Relaxed structures from a DFT study of interstitial W in HfZrO4 (P21)

They can include metastable forms and reference structures, such as a clean host or a free molecule. Learned potentials proposed many of the starting structures, and made any amorphous part.

A periodic cell (Hf16O64WZr16, charge +4), relaxed in r2SCAN:
97
Lattice="-0.0046 0 10.5321 10.0993 0 5.2652 -0.0023 10.1551 5.266" pbc="T T T"
O 0.141 1.226 0.78
O 2.214 0.635 1.935
Zr 1.229 2.468 2.494
Zr 3.884 0.018 2.846
O 2.924 3.217 3.301
O 0.08 1.246 3.669
O 5.24 1.287 3.879
O 0.16 6.406 3.947
O 0.209 3.83 3.967
O 7.75 0.586 4.42
O 2.808 5.872 4.531
O 2.823 0.814 4.576
Hf 3.906 2.557 5.088
Hf 1.121 5.135 5.431
O 2.221 3.365 5.869
O 7.143 3.38 6
O 2.275 8.083 6.191
O 4.905 1.263 6.496
O 4.804 6.329 6.52
O 4.792 3.792 6.711
O 7.519 1.016 6.902
O 2.157 0.722 7.164
O 2.075 5.682 7.25
O 7.174 5.816 7.196
Zr 1.15 2.54 7.423
Zr 6.213 2.594 7.729
Zr 6.203 7.612 7.786
Zr 1.175 7.528 7.902
Zr 3.841 0.024 8.04
Zr 3.814 5.085 8.077
Zr 8.864 5.143 8.128
O 7.935 3.33 8.562
O 7.91 8.283 8.637
O 2.818 3.169 8.737
O 2.79 8.445 8.773
O 5.129 1.272 9.125
O 0.465 3.982 9.207
O 5.178 6.348 9.168
O 5.293 3.85 9.304
O 0.082 6.366 9.252
O 0.108 8.861 9.409
O 5.216 8.873 9.378
O 7.765 0.796 9.695
O 2.758 5.947 9.791
O 7.886 5.86 9.831
O 2.533 1.03 9.913
W 1.242 2.485 10.093
Hf 8.885 2.547 10.271
Hf 4.119 2.626 10.402
Hf 3.856 7.612 10.399
Hf 8.874 7.642 10.422
Hf 6.232 5.115 10.732
Hf 1.219 10.067 10.652
Hf 6.142 10.113 10.709
Hf 1.131 5.332 10.8
O 7.237 3.29 11.216
O 2.426 3.541 11.269
O 2.224 8.363 11.395
O 7.266 8.452 11.363
O 9.948 1.231 11.499
O 4.861 1.28 11.734
O 9.818 3.813 11.822
O 4.838 6.354 11.766
O 9.851 6.363 11.812
O 4.931 3.836 11.945
O 4.826 8.893 12.003
O 9.996 8.87 12.019
O 7.231 0.784 12.37
O 7.207 5.805 12.463
O 2.146 5.921 12.495
Zr 6.271 2.568 13.01
Zr 6.193 7.592 13.05
Zr 1.139 7.694 13.116
Zr 3.827 5.066 13.338
Zr 8.878 5.074 13.361
Zr 8.834 10.059 13.35
O 7.946 3.267 13.993
O 7.854 8.367 13.962
O 9.992 1.513 14.125
O 2.642 8.664 14.254
O 5.176 6.351 14.418
O 5.225 3.837 14.604
O 5.184 8.889 14.595
O 0.073 8.971 14.661
O 7.818 5.877 15.091
Hf 8.538 2.224 15.743
Hf 3.926 7.559 15.662
Hf 8.833 7.621 15.703
Hf 6.181 5.11 15.985
Hf 1.38 9.687 16.037
Hf 6.197 10.144 15.979
O 7.216 8.424 16.568
O 10.068 3.639 16.882
O 9.818 6.367 17.122
O 4.83 8.886 17.228
O 9.922 8.867 17.252
Zr 8.854 10.14 18.504

A periodic cell (Hf16O64WZr16, charge +4, atomic moments summing to 1.9 μB), relaxed in r2SCAN:
97
Lattice="-0.0046 0 10.5321 10.0993 0 5.2652 -0.0023 10.1551 5.266" pbc="T T T"
O 2.263 0.901 1.728
Zr 1.145 2.55 2.515
Zr 3.861 0.046 2.717
O 2.825 3.221 3.446
O 0.183 1.274 3.843
O 5.193 1.266 3.813
O 0.22 6.342 3.856
O 0.137 3.806 4.079
O 2.823 0.685 4.477
O 2.756 5.941 4.722
Hf 3.794 2.393 5.194
Hf 1.085 5.088 5.489
O 7.325 3.279 6.023
O 2.221 3.362 6.007
O 2.206 8.408 5.995
O 4.915 1.188 6.405
O 9.905 1.289 6.481
O 4.828 6.331 6.455
O 4.983 3.753 6.924
O 7.267 0.675 7.098
O 2.223 0.786 7.065
O 7.222 5.84 7.216
O 2.096 5.775 7.263
Zr 6.359 2.413 7.699
Zr 1.156 2.544 7.697
Zr 1.185 7.627 7.715
Zr 6.222 7.633 7.724
Zr 3.848 5.047 7.986
Zr 8.914 5.119 8.086
O 2.838 3.174 8.605
O 2.882 8.365 8.579
O 7.94 8.364 8.6
O 7.775 3.422 8.743
O 5.162 1.276 9.03
O 0.194 1.265 9.118
O 0.141 6.376 9.148
O 5.158 6.36 9.059
O 5.272 8.926 9.245
O 0.151 3.81 9.328
O 0.179 8.894 9.297
O 2.791 0.486 9.669
O 7.843 0.83 9.718
O 4.885 3.936 9.78
O 7.957 5.907 9.81
O 2.731 5.853 9.851
Hf 3.719 2.139 10.209
Hf 8.952 7.665 10.334
Hf 3.919 7.762 10.263
Hf 8.914 2.535 10.374
Hf 6.276 10.123 10.627
Hf 6.251 0.005 10.662
Hf 6.455 5.043 10.688
Hf 0.848 5.146 10.668
Hf 1.16 10.13 10.678
O 2.279 3.374 11.201
W 3.622 4.786 11.204
O 2.238 8.375 11.239
O 7.269 8.35 11.217
O 7.259 3.289 11.286
O 4.839 6.332 11.584
O 4.902 1.32 11.667
O 9.905 1.264 11.699
O 9.866 6.375 11.748
O 4.9 8.828 11.842
O 9.874 3.813 11.941
O 9.92 8.903 11.894
O 4.972 3.938 12.329
O 7.243 0.733 12.392
O 2.205 5.668 12.402
O 7.188 5.812 12.445
Zr 1.205 7.631 13.004
Zr 6.249 7.625 12.994
Zr 6.286 2.478 13.072
Zr 3.86 10.055 13.177
Zr 8.879 5.106 13.331
Zr 8.941 10.143 13.31
O 2.961 8.204 13.813
O 7.893 3.312 13.923
Zr 3.84 5.033 13.855
O 7.925 8.336 13.867
O 5.293 6.353 14.472
O 0.227 8.883 14.541
O 5.266 8.916 14.535
O 5.131 3.77 14.917
O 7.885 0.788 15.014
O 7.929 5.815 15.132
Hf 8.914 2.506 15.606
Hf 8.885 7.665 15.621
Hf 3.9 7.702 15.659
Hf 1.104 10.128 15.961
Hf 6.282 5.069 16.065
O 7.244 8.406 16.487
O 9.846 6.402 17.049
O 9.927 3.828 17.204
O 4.865 8.917 17.154
O 9.947 8.89 17.171
Zr 8.931 10.15 18.546

A periodic cell (Hf16O64WZr16, charge +2), relaxed in r2SCAN:
97
Lattice="-0.0046 0 10.5321 10.0993 0 5.2652 -0.0023 10.1551 5.266" pbc="T T T"
O 2.182 0.703 1.916
Zr 1.264 2.495 2.588
Zr 3.864 0.009 2.818
O 2.901 3.316 3.454
O 0.136 1.238 3.817
O 5.203 1.287 3.88
O 0.169 6.344 3.858
O 0.201 3.812 4.043
O 7.8 0.746 4.49
O 2.791 0.828 4.542
O 2.819 5.884 4.536
Hf 3.894 2.571 5.129
Hf 1.16 5.113 5.419
O 2.228 3.357 6.006
O 7.221 3.357 5.996
O 2.229 8.279 6.059
O 10 1.254 6.288
O 4.863 1.276 6.486
O 4.826 6.348 6.481
O 4.829 3.803 6.718
O 7.272 0.788 7.113
O 2.171 0.763 7.165
O 2.132 5.772 7.207
O 7.21 5.809 7.183
Zr 1.119 2.555 7.577
Zr 6.236 2.564 7.732
Zr 6.21 7.621 7.748
Zr 1.187 7.59 7.808
Zr 8.921 5.077 8.043
Zr 3.848 0.04 8.056
Zr 3.84 5.114 8.083
O 7.978 3.251 8.548
O 7.897 8.321 8.622
O 2.856 8.388 8.668
O 2.717 3.332 8.87
O 0.09 1.277 9.017
O 5.202 1.289 9.134
O 5.219 6.363 9.137
O 0.153 6.331 9.159
O 0.138 3.783 9.287
O 5.275 3.852 9.304
O 0.165 8.865 9.367
O 5.222 8.9 9.354
O 7.851 0.752 9.789
O 7.91 5.8 9.787
O 2.832 5.929 9.801
O 2.713 0.96 9.884
W 1.288 2.433 10.338
Hf 8.895 2.544 10.324
Hf 4.081 2.614 10.414
Hf 3.87 7.646 10.39
Hf 8.867 7.577 10.374
Hf 6.246 5.111 10.711
Hf 1.207 5.214 10.739
Hf 1.171 10.139 10.678
Hf 6.18 10.152 10.71
O 7.23 3.27 11.187
O 2.208 8.407 11.287
O 7.234 8.386 11.253
O 2.541 3.54 11.503
O 4.857 1.271 11.744
O 9.897 1.26 11.651
O 4.862 6.366 11.729
O 9.899 6.354 11.74
O 0.036 3.72 11.786
O 9.849 3.826 11.87
O 4.98 3.848 11.972
O 4.839 8.909 11.978
O 9.927 8.857 11.983
O 7.204 0.724 12.424
O 7.241 5.846 12.412
O 2.187 5.945 12.446
Zr 6.226 2.533 13.019
Zr 6.21 7.632 13.014
Zr 1.162 7.665 13.037
Zr 3.839 5.079 13.321
Zr 8.895 5.104 13.311
Zr 8.882 10.134 13.332
O 7.879 3.303 13.856
O 7.908 8.356 13.896
O 2.764 8.519 14.018
O 5.193 6.364 14.385
O 5.24 3.831 14.632
O 0.097 8.861 14.619
O 5.209 8.906 14.598
O 7.848 5.853 15.068
Hf 8.721 2.477 15.569
Hf 3.887 7.611 15.635
Hf 8.886 7.611 15.644
Hf 6.196 5.114 15.974
Hf 1.17 9.914 15.992
Hf 6.222 10.139 15.97
O 7.233 8.375 16.511
O 9.87 6.337 17.023
O 4.849 8.89 17.211
O 9.903 8.876 17.217
Zr 8.864 10.124 18.553

A periodic cell (Hf16O64WZr16), relaxed in r2SCAN:
97
Lattice="-0.0046 0 10.5321 10.0993 0 5.2652 -0.0023 10.1551 5.266" pbc="T T T"
O 2.174 0.782 1.896
Zr 1.036 2.547 2.541
O 2.584 3.577 3.525
O 5.021 1.355 3.561
O 0.166 1.238 3.908
O 0.187 6.333 3.863
O 0.08 3.829 4.131
O 2.812 0.694 4.602
O 2.848 5.936 4.622
Hf 3.848 2.515 5.072
Hf 1.22 5.043 5.421
O 2.18 3.249 5.987
O 7.269 3.306 5.97
O 2.272 8.46 6.051
O 4.914 1.248 6.303
O 9.853 1.258 6.473
O 4.864 6.364 6.498
O 4.853 3.805 6.676
O 2.15 0.734 7.19
O 7.233 0.681 7.174
O 2.166 5.787 7.187
O 7.209 5.796 7.211
Zr 6.249 2.547 7.678
Zr 1.161 2.557 7.742
Zr 1.173 7.593 7.731
Zr 6.262 7.611 7.764
Zr 3.889 5.116 8.057
Zr 8.9 5.079 8.08
Zr 3.81 9.963 8.114
O 2.848 3.325 8.545
O 7.947 3.218 8.587
O 2.862 8.175 8.692
O 7.938 8.36 8.659
O 5.197 1.225 8.925
O 0.151 1.265 9.155
O 0.215 6.342 9.155
O 5.255 6.356 9.16
O 5.301 3.808 9.288
O 0.209 8.873 9.347
O 0.239 3.805 9.364
O 5.231 8.888 9.387
O 2.811 0.73 9.755
O 7.886 0.751 9.801
O 7.89 5.842 9.831
O 2.897 5.765 9.868
Hf 3.886 2.467 10.107
Hf 8.912 2.529 10.382
Hf 3.88 7.565 10.428
Hf 8.96 7.591 10.373
Hf 1.161 0.018 10.705
Hf 1.209 5.077 10.74
Hf 6.235 5.075 10.718
Hf 1.156 10.147 10.732
Hf 6.299 10.08 10.737
O 7.304 3.324 11.235
O 2.266 3.29 11.277
O 2.238 8.393 11.293
O 7.306 8.36 11.272
O 4.997 1.299 11.481
O 9.945 6.341 11.724
O 9.888 1.267 11.755
O 4.904 6.354 11.759
O 9.938 8.883 11.938
O 4.97 3.844 11.995
O 9.927 3.812 11.973
O 4.911 8.85 11.966
O 7.268 0.7 12.415
O 2.205 5.85 12.433
O 7.264 5.814 12.457
W 3.618 2.35 12.64
Zr 6.376 2.528 12.997
Zr 1.201 7.605 13.023
Zr 6.257 7.594 13.042
Zr 3.836 10.1 13.249
Zr 8.912 10.136 13.342
Zr 3.88 5.099 13.401
Zr 8.953 5.106 13.351
O 7.981 3.331 13.923
O 2.897 8.328 13.909
O 7.959 8.322 13.905
O 5.282 6.356 14.453
O 0.212 8.879 14.626
O 5.253 8.88 14.606
O 5.235 3.818 14.678
O 7.794 0.841 15.025
O 7.92 5.828 15.122
Hf 8.937 2.577 15.641
Hf 3.892 7.649 15.659
Hf 8.953 7.598 15.654
Hf 6.268 10.108 15.932
Hf 6.22 5.09 15.979
O 7.286 8.34 16.527
O 9.925 6.349 17.019
O 9.9 3.835 17.185
O 4.923 8.883 17.224
O 9.927 8.874 17.23
Zr 8.931 10.153 18.603

A periodic cell (Hf16O64WZr16, charge +6), relaxed in r2SCAN:
97
Lattice="-0.0046 0 10.5321 10.0993 0 5.2652 -0.0023 10.1551 5.266" pbc="T T T"
Zr 1.12 2.461 2.515
O 2.754 3.087 3.481
O 0.071 1.207 3.783
O 5.01 1.228 3.774
O 0.2 6.289 3.796
O 0.064 3.744 4.121
O 2.634 0.544 4.22
O 5.034 3.615 4.83
O 2.577 6.121 4.788
Hf 3.585 2.057 5.225
Hf 0.99 5.076 5.522
O 2.349 3.51 5.994
O 2.314 8.57 6.044
O 7.558 3.393 6.293
O 5.008 1.196 6.427
O 9.958 1.247 6.399
O 4.852 6.27 6.359
O 2.417 0.973 6.751
O 7.419 0.762 6.879
O 7.384 6.002 7.123
O 5.295 3.888 7.347
O 2.064 5.767 7.296
Zr 1.194 2.511 7.679
Zr 1.172 7.578 7.689
Zr 6.236 7.631 7.686
Zr 6.461 2.323 7.833
Zr 3.812 10.122 7.846
Zr 3.835 5.026 8.046
Zr 8.946 5.069 8.028
O 2.887 8.268 8.536
O 7.864 8.5 8.649
O 2.774 3.241 8.682
O 0.084 1.233 9.03
O 7.599 3.642 8.995
O 5.171 6.343 8.978
O 5.062 1.313 9.061
O 0.116 6.297 9.086
O 5.246 8.924 9.182
O 0.062 3.729 9.32
O 0.153 8.809 9.274
O 2.619 0.625 9.418
O 7.663 1.018 9.472
O 7.943 6.032 9.68
O 2.811 5.83 10.014
O 4.73 3.981 10.095
Hf 3.918 7.746 10.203
Hf 3.587 2.093 10.311
Hf 8.929 7.671 10.307
Hf 8.862 2.488 10.417
Hf 0.93 5.04 10.522
Hf 6.59 4.954 10.522
Hf 6.246 0.026 10.597
Hf 1.109 10.01 10.624
Hf 6.264 10.096 10.583
O 2.268 8.378 11.249
O 7.307 8.428 11.24
O 2.399 3.557 11.266
O 4.976 6.311 11.427
O 7.275 3.307 11.459
W 3.764 4.896 11.531
O 9.97 1.209 11.634
O 4.955 1.32 11.654
O 9.82 6.365 11.718
O 4.898 8.801 11.806
O 9.956 8.877 11.852
O 2.394 1.08 11.965
O 9.887 3.757 11.992
O 7.376 0.814 12.192
O 7.21 5.832 12.305
O 4.849 3.984 12.671
O 2.577 5.736 12.666
Zr 1.24 7.6 13.039
Zr 6.243 7.565 12.975
Zr 6.377 2.3 13.179
Zr 3.897 10.073 13.157
Zr 8.908 10.058 13.227
Zr 8.786 5.084 13.328
O 2.928 8.327 13.836
O 7.89 8.354 13.871
O 7.672 3.503 14.137
O 5.137 6.307 14.329
Zr 3.757 4.814 14.452
O 0.221 8.842 14.51
O 5.278 8.928 14.48
O 7.626 1.022 14.749
O 7.834 5.901 15.072
Hf 8.864 2.462 15.607
Hf 8.877 7.583 15.633
Hf 3.926 7.712 15.614
Hf 1.11 10.1 15.884
Hf 6.381 4.959 16.184
O 7.325 8.517 16.484
O 10.046 6.328 16.967
O 4.92 8.896 17.085
O 10.085 3.809 17.228
O 9.97 8.825 17.183
Zr 8.93 10.104 18.465

A periodic cell (Hf16O64WZr16, charge +1, atomic moments summing to 0.9 μB), relaxed in r2SCAN:
97
Lattice="-0.0046 0 10.5321 10.0993 0 5.2652 -0.0023 10.1551 5.266" pbc="T T T"
O 2.188 0.797 1.923
Zr 1.004 2.571 2.519
O 2.624 3.551 3.514
O 5.024 1.343 3.57
O 0.166 1.251 3.89
O 0.185 6.342 3.868
O 0.101 3.832 4.112
O 2.812 0.723 4.572
O 2.843 5.931 4.611
Hf 3.846 2.517 5.113
Hf 1.207 5.053 5.433
Hf 1.17 0.001 5.456
O 2.178 3.269 5.992
O 7.252 3.293 5.954
O 2.286 8.476 6.066
O 4.914 1.236 6.317
O 9.869 1.266 6.47
O 4.862 6.35 6.492
O 4.854 3.793 6.684
O 2.164 0.748 7.179
O 7.24 0.684 7.168
O 2.168 5.796 7.186
O 7.206 5.783 7.199
Zr 6.257 2.539 7.687
Zr 1.155 2.558 7.739
Zr 1.167 7.595 7.737
Zr 6.276 7.593 7.762
Zr 3.885 5.113 8.061
Zr 8.898 5.092 8.082
Zr 3.83 9.924 8.096
O 7.953 3.227 8.584
O 2.845 3.32 8.56
O 2.862 8.178 8.697
O 7.947 8.354 8.654
O 5.192 1.227 8.935
O 0.151 1.265 9.15
O 0.213 6.341 9.158
O 5.254 6.349 9.163
O 5.292 3.802 9.306
O 0.214 8.878 9.346
O 0.234 3.804 9.364
O 5.234 8.881 9.383
O 2.811 0.731 9.76
O 7.888 0.758 9.797
O 7.884 5.842 9.831
O 2.891 5.767 9.871
Hf 3.884 2.466 10.115
Hf 8.916 2.534 10.376
Hf 3.881 7.563 10.431
Hf 8.963 7.598 10.373
Hf 1.164 0.017 10.703
Hf 1.202 5.082 10.729
Hf 6.236 5.072 10.713
Hf 6.298 10.079 10.733
O 7.288 3.313 11.229
O 2.274 3.283 11.309
O 2.25 8.407 11.296
O 7.307 8.36 11.271
O 4.986 1.286 11.496
O 9.895 1.272 11.745
O 9.937 6.348 11.732
O 4.891 6.335 11.772
O 9.944 8.887 11.937
O 4.936 3.821 12.036
O 9.917 3.817 11.963
O 4.917 8.841 11.965
O 7.273 0.699 12.406
O 2.197 5.853 12.437
O 7.251 5.803 12.455
W 3.622 2.324 12.686
Zr 6.397 2.504 12.989
Zr 1.194 7.619 13.021
Zr 6.272 7.601 13.038
Zr 3.839 10.093 13.248
Zr 8.916 10.137 13.34
Zr 8.947 5.11 13.35
Zr 3.872 5.183 13.409
O 7.979 3.325 13.912
O 2.903 8.315 13.911
O 7.965 8.325 13.904
O 5.271 6.364 14.447
O 5.184 3.817 14.648
O 0.218 8.886 14.626
O 5.255 8.879 14.608
O 7.793 0.839 15.016
O 7.908 5.829 15.115
Hf 8.928 2.569 15.631
Hf 8.954 7.6 15.654
Hf 3.896 7.654 15.669
Hf 6.276 10.104 15.925
Hf 6.214 5.071 15.971
O 7.292 8.342 16.526
O 9.926 6.352 17.02
O 9.886 3.84 17.177
O 4.939 8.865 17.219
O 9.933 8.88 17.225
Zr 8.938 10.151 18.597

A periodic cell (Hf16O64WZr16, charge +3, atomic moments summing to 0.9 μB), relaxed in r2SCAN:
97
Lattice="-0.0046 0 10.5321 10.0993 0 5.2652 -0.0023 10.1551 5.266" pbc="T T T"
O 0.057 1.194 0.875
O 2.204 0.638 1.943
Zr 1.251 2.475 2.5
Zr 3.881 0.012 2.841
O 2.919 3.239 3.363
O 0.108 1.25 3.726
O 5.234 1.286 3.888
O 0.159 6.393 3.918
O 0.208 3.831 3.974
O 7.752 0.582 4.426
O 2.804 5.876 4.526
O 2.826 0.807 4.577
Hf 3.893 2.563 5.108
Hf 1.126 5.131 5.42
O 2.209 3.361 5.917
O 7.157 3.385 6
O 2.262 8.132 6.151
O 4.895 1.267 6.504
O 4.809 6.334 6.501
O 4.793 3.795 6.717
O 7.485 0.998 6.915
O 2.158 0.762 7.175
O 2.087 5.708 7.234
O 7.179 5.812 7.19
Zr 1.109 2.572 7.49
Zr 6.213 2.596 7.732
Zr 6.203 7.608 7.772
Zr 1.177 7.548 7.876
Zr 3.829 0.038 8.05
Zr 3.811 5.089 8.087
Zr 8.878 5.129 8.103
O 7.941 3.317 8.558
O 7.911 8.27 8.621
O 2.82 8.413 8.733
O 2.777 3.235 8.791
O 5.15 1.276 9.124
O 0.357 3.958 9.182
O 5.185 6.349 9.156
O 0.094 6.377 9.224
O 5.278 3.846 9.311
O 0.134 8.878 9.396
O 5.218 8.875 9.374
O 7.785 0.788 9.703
O 7.893 5.837 9.819
O 2.771 5.938 9.796
O 2.612 1.011 9.929
W 1.213 2.473 10.184
Hf 8.889 2.55 10.276
Hf 4.088 2.619 10.415
Hf 3.852 7.619 10.398
Hf 8.872 7.623 10.409
Hf 6.235 5.109 10.727
Hf 1.202 10.111 10.668
Hf 6.138 10.116 10.716
Hf 1.137 5.278 10.761
O 7.233 3.277 11.209
O 7.251 8.427 11.328
O 2.468 3.532 11.378
O 2.229 8.402 11.371
O 9.919 1.246 11.55
O 4.858 1.274 11.743
O 4.843 6.356 11.748
O 9.808 3.822 11.813
O 9.862 6.357 11.789
O 4.949 3.838 11.96
O 4.832 8.897 12.006
O 9.98 8.852 12.007
O 7.22 0.767 12.378
O 7.209 5.806 12.45
O 2.157 5.938 12.47
Zr 6.263 2.559 13.015
Zr 6.206 7.597 13.043
Zr 1.146 7.68 13.082
Zr 3.82 5.06 13.326
Zr 8.876 10.098 13.333
Zr 8.887 5.071 13.361
O 7.877 8.385 13.931
O 7.928 3.254 13.975
O 10.028 1.434 14.163
O 2.652 8.642 14.199
O 5.167 6.353 14.398
O 5.224 3.836 14.617
O 0.073 8.94 14.649
O 5.188 8.89 14.598
O 7.813 5.888 15.076
Hf 8.56 2.229 15.734
Hf 3.918 7.57 15.651
Hf 8.855 7.629 15.678
Hf 6.184 5.11 15.977
Hf 1.348 9.738 16.006
Hf 6.202 10.146 15.971
O 7.222 8.414 16.544
O 10.082 3.649 16.92
O 9.829 6.349 17.084
O 4.836 8.886 17.222
O 9.917 8.865 17.235
Zr 8.854 10.13 18.512

A periodic cell (Hf16O64WZr16, charge +5, atomic moments summing to 0.9 μB), relaxed in r2SCAN:
97
Lattice="-0.0046 0 10.5321 10.0993 0 5.2652 -0.0023 10.1551 5.266" pbc="T T T"
Zr 1.123 2.475 2.509
O 2.733 3.11 3.505
O 0.093 1.217 3.787
O 5.038 1.255 3.779
O 0.195 6.298 3.817
O 0.07 3.753 4.125
O 2.662 0.575 4.25
O 4.967 3.689 4.779
O 2.655 6.037 4.754
Hf 3.588 2.128 5.233
Hf 1.041 5.071 5.516
O 2.272 3.447 6.049
O 2.283 8.518 6.016
O 7.516 3.381 6.257
O 4.999 1.21 6.416
O 9.953 1.251 6.412
O 4.863 6.306 6.402
O 2.411 0.953 6.783
O 7.396 0.754 6.919
O 7.335 5.969 7.153
O 5.261 3.876 7.294
O 2.09 5.782 7.274
Zr 1.195 2.523 7.698
Zr 1.178 7.582 7.693
Zr 6.22 7.624 7.694
Zr 6.447 2.339 7.829
Zr 3.837 10.15 7.871
Zr 3.839 5.026 8.05
Zr 8.923 5.087 8.053
O 2.884 8.308 8.536
O 7.879 8.469 8.64
O 2.801 3.217 8.674
O 0.096 1.231 9.048
O 5.069 1.295 9.049
O 7.593 3.635 8.991
O 5.145 6.365 8.996
O 0.132 6.314 9.11
O 5.251 8.94 9.191
O 0.155 8.828 9.279
O 2.636 0.592 9.445
O 0.092 3.754 9.36
O 7.684 1.011 9.502
O 7.925 6.017 9.719
O 4.779 3.951 10.028
O 2.777 5.859 9.956
Hf 3.916 7.754 10.201
Hf 3.603 2.079 10.305
Hf 8.933 7.661 10.317
Hf 8.902 2.487 10.413
Hf 6.25 0.011 10.599
Hf 6.589 4.911 10.579
Hf 0.925 5.09 10.601
Hf 1.124 10.028 10.635
Hf 6.266 10.116 10.589
O 2.396 3.522 11.242
O 2.265 8.387 11.242
O 7.308 8.432 11.239
W 3.744 4.889 11.434
O 7.343 3.289 11.459
O 4.944 6.314 11.46
O 9.966 1.213 11.649
O 4.958 1.298 11.644
O 9.847 6.361 11.723
O 4.9 8.807 11.806
O 9.95 8.879 11.868
O 2.393 1.061 11.989
O 9.894 3.77 12.009
O 7.354 0.789 12.223
O 7.221 5.832 12.334
O 2.365 5.721 12.538
O 4.963 3.915 12.569
Zr 1.238 7.579 13.023
Zr 6.249 7.575 12.971
Zr 6.364 2.339 13.147
Zr 3.889 10.063 13.15
Zr 8.914 10.074 13.237
Zr 8.819 5.087 13.345
O 2.937 8.292 13.824
O 7.887 8.367 13.874
O 7.705 3.484 14.118
Zr 3.8 4.856 14.163
O 5.21 6.322 14.377
O 0.218 8.842 14.521
O 5.273 8.918 14.485
O 7.668 0.992 14.792
O 7.85 5.891 15.09
Hf 8.873 2.479 15.611
Hf 8.871 7.598 15.628
Hf 3.922 7.682 15.621
Hf 1.104 10.093 15.892
Hf 6.329 4.981 16.163
O 7.312 8.5 16.488
O 9.945 6.348 16.991
O 4.903 8.898 17.091
O 9.974 8.837 17.183
O 10.059 3.818 17.255
Zr 8.927 10.102 18.487

A periodic cell (Hf16O64WZr16, charge +6), relaxed in r2SCAN:
97
Lattice="-0.0046 0 10.5321 10.0993 0 5.2652 -0.0023 10.1551 5.266" pbc="T T T"
Zr 1.206 2.266 2.648
O 4.775 1.292 3.433
O 2.716 3.262 3.463
O 2.418 0.746 4.024
O 5.206 3.5 4.599
O 2.349 6.298 4.596
Hf 3.653 2.072 5.06
Hf 1.024 5.003 5.538
O 2.834 3.876 5.85
O 4.723 5.926 5.854
O 5.062 1.071 6.168
O 2.497 8.734 6.168
O 10.062 1.207 6.402
O 7.841 3.534 6.475
O 2.464 1.147 6.615
O 7.575 0.969 6.734
O 0.088 3.726 6.949
O 5.439 3.894 7.198
O 2.12 5.91 7.194
Zr 3.749 9.958 7.694
Zr 6.425 2.297 7.836
Zr 3.778 4.901 7.77
Zr 1.116 7.496 7.842
Zr 1.157 2.255 7.929
Zr 6.393 7.538 7.927
Zr 8.89 4.874 8.016
O 2.695 3.346 8.62
O 4.856 6.454 8.62
O 4.839 1.412 8.698
O 2.709 8.386 8.698
O 9.998 1.102 9.07
O 7.521 3.657 9.119
O 0.034 6.132 9.12
O 10.075 6.168 9.124
O 7.688 8.743 9.071
O 2.392 0.833 9.257
O 5.158 8.965 9.257
O 7.485 1.112 9.419
O 0.06 8.681 9.425
O 7.559 6.266 9.527
O 10.079 3.627 9.596
O 4.811 3.94 10.066
O 2.746 5.856 10.062
Hf 3.659 2.083 10.214
Hf 3.893 7.713 10.213
Hf 8.913 7.562 10.44
Hf 8.78 2.327 10.517
Hf 0.95 4.896 10.587
Hf 6.604 4.898 10.586
Hf 6.396 9.893 10.615
Hf 1.146 9.983 10.618
O 2.511 3.543 11.207
O 5.046 6.257 11.208
O 5.034 1.146 11.391
O 2.515 8.655 11.39
W 3.779 4.899 11.526
O 10.022 1.131 11.667
O 7.574 3.531 11.717
O 9.81 6.267 11.742
O 7.592 8.59 11.668
O 2.479 1.113 11.881
O 5.071 8.687 11.881
O 10.08 8.828 12.002
O 7.502 1.035 12.084
O 0.044 8.764 12.089
O 0.241 3.834 12.254
O 7.311 5.96 12.254
O 4.932 4.047 12.655
O 2.624 5.753 12.654
Zr 3.805 9.99 12.963
Zr 6.344 7.522 13.177
Zr 8.824 9.971 13.214
Zr 6.298 2.365 13.263
Zr 8.769 4.913 13.279
Zr 1.246 7.427 13.266
O 4.84 6.533 14
O 2.776 8.505 13.964
O 9.962 1.052 14.34
O 7.645 8.692 14.337
O 7.572 3.627 14.388
Zr 3.773 4.899 14.584
O 5.126 9.053 14.558
O 7.373 1.125 14.679
O 0.175 8.668 14.683
O 10.09 3.527 14.799
O 7.571 6.168 14.856
Hf 3.898 7.725 15.594
Hf 8.739 2.234 15.709
Hf 8.867 7.462 15.792
Hf 6.394 9.969 15.882
Hf 1.147 10.059 15.881
Hf 6.521 4.796 16.066
O 7.625 8.669 16.933
O 10.091 6.269 16.983
O 5.087 8.651 17.149
O 7.482 6.083 17.467
Zr 8.823 9.979 18.368
